Relaxed surfaces of AlNZnO (Pmn21)

Miller indices refer to the conventional cell with roughly a = 3.2 Å, b = 5.5 Å, c = 5.1 Å. A slab's termination, or an adsorbate's site, needn't be the most stable one. Unless it was free, the lattice is the bulk crystal's, which may come from another functional.

A (110) slab (8 Al, 8 N, 8 O and 8 Zn atoms), relaxed in r2SCAN:
32
Lattice="5.0964 0 0 0 6.3243 0 0 0 23.1369" pbc="T T F"
N 0.709 2.642 7.023
O 0.543 6.02 7.086
Al 2.426 2.727 7.341
Zn 2.414 6.025 7.296
Zn 0.039 4.278 7.676
O 3.108 4.279 7.809
Al 0.041 1.194 7.899
N 3.269 1.264 8.021
N 0.711 1.075 9.7
Al 2.574 1.155 9.8
O 0.548 4.443 9.791
Zn 2.558 4.435 9.843
Zn 0.05 2.7 10.562
O 3.092 2.686 10.605
Al 0.041 5.944 10.651
N 3.265 6.024 10.727
N 0.717 5.845 12.41
O 0.543 2.859 12.532
Al 2.589 5.925 12.486
Zn 2.599 2.845 12.575
Zn 0.01 1.11 13.294
O 3.096 1.102 13.346
Al 0.026 4.39 13.337
N 3.259 4.469 13.437
N 0.72 4.281 15.115
Al 2.589 4.35 15.238
O 0.56 1.265 15.328
Zn 2.587 1.267 15.461
Al 4.974 2.818 15.796
Zn 4.962 5.844 15.841
N 3.258 2.903 16.113
O 3.091 5.849 16.051

A (100) slab (8 Al, 8 N, 8 O and 8 Zn atoms), relaxed in r2SCAN:
32
Lattice="5.0964 0 0 0 5.4898 0 0 0 24.9293" pbc="T T F"
O 3.129 2.233 6.941
N 0.725 0.389 6.996
Zn 5.029 2.087 7.059
Al 2.448 0.665 7.237
O 0.528 3.329 8.504
Zn 2.56 3.35 8.457
Al 0.039 5.073 8.499
N 3.264 5.173 8.549
N 0.7 0.344 10.114
Al 2.572 0.447 10.139
Zn 0.03 2.196 10.094
O 3.072 2.196 10.081
O 0.528 3.309 11.678
Zn 2.576 3.301 11.668
Al 0.027 5.057 11.674
N 3.251 5.147 11.686
N 0.703 0.342 13.244
Al 2.575 0.433 13.255
Zn 0.028 2.189 13.262
O 3.076 2.181 13.251
O 0.523 3.294 14.848
Zn 2.578 3.294 14.835
Al 0.024 5.043 14.79
N 3.248 5.146 14.816
N 0.716 0.317 16.38
Al 2.588 0.417 16.43
O 3.076 2.161 16.425
Zn 0.012 2.14 16.472
Al 4.996 4.825 17.692
Zn 2.481 3.403 17.87
N 3.273 5.101 17.934
O 0.581 3.257 17.988

A (010) slab (12 Al, 12 N, 12 O and 12 Zn atoms), relaxed in r2SCAN with the first 24 atoms held:
48
Lattice="5.0964 0 0 0 6.2796 0 0 0 30.4241" pbc="T T F"
Zn 0.019 1.57 12.474
O 3.071 1.57 12.46
Zn 0.019 4.71 12.474
O 3.071 4.71 12.46
O 0.523 0 13.6
Zn 2.568 0 13.585
O 0.523 3.14 13.6
Zn 2.568 3.14 13.585
Al 0.016 0 15.344
Al 0.016 3.14 15.344
N 3.239 0 15.43
N 3.239 3.14 15.43
N 0.691 1.57 16.12
N 0.691 4.71 16.12
Al 2.564 1.57 16.205
Al 2.564 4.71 16.205
O 3.071 1.57 17.95
O 3.071 4.71 17.95
Zn 0.019 1.57 17.964
Zn 0.019 4.71 17.964
O 0.523 0 19.09
Zn 2.568 0 19.075
O 0.523 3.14 19.09
Zn 2.568 3.14 19.075
O 3.025 1.57 6.957
Zn 4.868 1.57 7.297
O 0.532 0.022 8.106
O 0.532 3.118 8.106
Zn 2.428 0.196 8.16
Zn 2.428 2.944 8.16
Al 0.018 3.157 9.825
Al 0.018 6.263 9.825
N 3.233 3.144 9.927
N 3.233 6.276 9.927
N 0.681 1.57 10.633
N 0.686 4.71 10.635
Al 2.554 1.57 10.735
Al 2.554 4.71 10.709
Al 0.037 0.034 20.854
Al 0.037 3.106 20.854
N 3.257 3.157 20.934
N 3.257 6.262 20.934
Al 2.493 1.57 21.442
N 0.72 1.57 21.567
N 0.713 4.71 21.619
Al 2.561 4.71 21.815
Zn 4.836 4.71 23.221
O 3.072 4.71 23.501

A (120) slab (10 Al, 10 N, 10 O and 10 Zn atoms), relaxed in r2SCAN with the first 16 atoms held:
40
Lattice="5.0964 0 0 0 8.341 0 0 0 23.595" pbc="T T F"
N 0.691 7.386 9.911
Al 2.564 7.442 9.976
Al 0.016 5.694 10.361
N 3.239 5.75 10.425
O 0.523 2.182 11.114
Zn 2.568 2.172 11.103
O 3.071 0.25 11.289
Zn 0.019 0.259 11.3
N 0.691 5.022 11.978
Al 2.564 5.078 12.042
Al 0.016 3.33 12.427
N 3.239 3.386 12.492
Zn 2.568 8.149 13.17
O 0.523 8.159 13.181
Zn 0.019 6.236 13.367
O 3.071 6.227 13.356
O 0.551 6.911 6.97
O 3.047 4.978 7.134
Zn 2.439 6.778 7.147
Zn 4.884 5.235 7.343
N 0.705 1.416 7.88
Al 2.433 1.382 8.177
Al 0.042 8.095 8.229
N 3.259 8.105 8.33
O 0.526 4.555 9.035
Zn 2.556 4.554 8.987
Zn 0.037 2.634 9.172
O 3.106 2.638 9.207
N 0.703 2.678 14.045
Al 2.567 2.748 14.139
Al 0.028 1 14.506
N 3.253 1.052 14.545
Zn 4.986 3.914 15.262
O 3.098 3.843 15.432
O 0.544 5.739 15.362
Zn 2.583 5.683 15.435
Al 2.495 0.161 15.971
N 0.727 0.316 16.059
Al 4.993 7.107 16.302
N 3.263 7.028 16.617

A (010) slab (18 Al, 18 N, 18 O and 18 Zn atoms), relaxed in r2SCAN:
72
Lattice="5.0964 0 0 0 9.4194 0 0 0 31.5495" pbc="T T F"
O 3.058 1.57 6.96
Zn 4.903 1.57 7.303
O 0.557 3.142 8.097
O 0.557 9.417 8.097
Zn 2.462 0.182 8.152
Zn 2.462 2.958 8.152
Al 0.033 3.153 9.814
Al 0.033 9.406 9.814
N 3.256 0.002 9.925
N 3.256 3.138 9.925
N 3.273 6.28 9.996
Al 5.039 6.28 10.146
N 0.703 1.57 10.623
N 0.718 4.698 10.636
N 0.718 7.861 10.636
Al 2.579 1.57 10.735
Al 2.593 4.727 10.677
Al 2.593 7.832 10.677
Zn 0.036 1.57 12.46
O 3.09 1.57 12.466
Zn 0.023 4.671 12.5
O 3.078 4.678 12.456
Zn 0.023 7.888 12.5
O 3.078 7.881 12.456
Zn 2.587 6.28 13.547
O 0.536 0.017 13.613
Zn 2.581 0.005 13.596
O 0.536 3.123 13.613
Zn 2.581 3.135 13.596
O 0.534 6.28 13.577
Al 0.028 6.28 15.326
Al 0.028 0.007 15.358
N 3.251 0.004 15.441
Al 0.028 3.133 15.358
N 3.251 3.136 15.441
N 3.25 6.28 15.403
N 0.702 1.57 16.146
N 0.703 4.714 16.108
N 0.703 7.845 16.108
Al 2.576 1.57 16.224
Al 2.576 4.717 16.191
Al 2.576 7.843 16.191
O 3.085 4.726 17.937
O 3.085 7.833 17.937
Zn 0.039 1.57 18.003
O 3.082 1.57 17.973
Zn 0.032 4.715 17.953
Zn 0.032 7.844 17.953
Zn 2.571 3.178 19.049
Zn 2.571 9.381 19.049
O 0.53 3.171 19.093
O 0.542 6.28 19.083
Zn 2.584 6.28 19.089
O 0.53 9.388 19.093
Al 0.03 6.28 20.815
Al 0.045 0.018 20.872
Al 0.045 3.122 20.872
N 3.266 3.151 20.914
N 3.251 6.28 20.927
N 3.266 9.408 20.914
Al 2.491 1.57 21.403
N 0.725 1.57 21.554
N 0.707 4.712 21.625
N 0.707 7.847 21.625
Al 2.581 4.696 21.735
Al 2.581 7.863 21.735
Zn 5.01 4.892 23.397
Zn 5.01 7.667 23.397
O 3.105 4.707 23.452
O 3.105 7.852 23.452
Zn 2.355 6.28 24.246
O 0.51 6.28 24.59
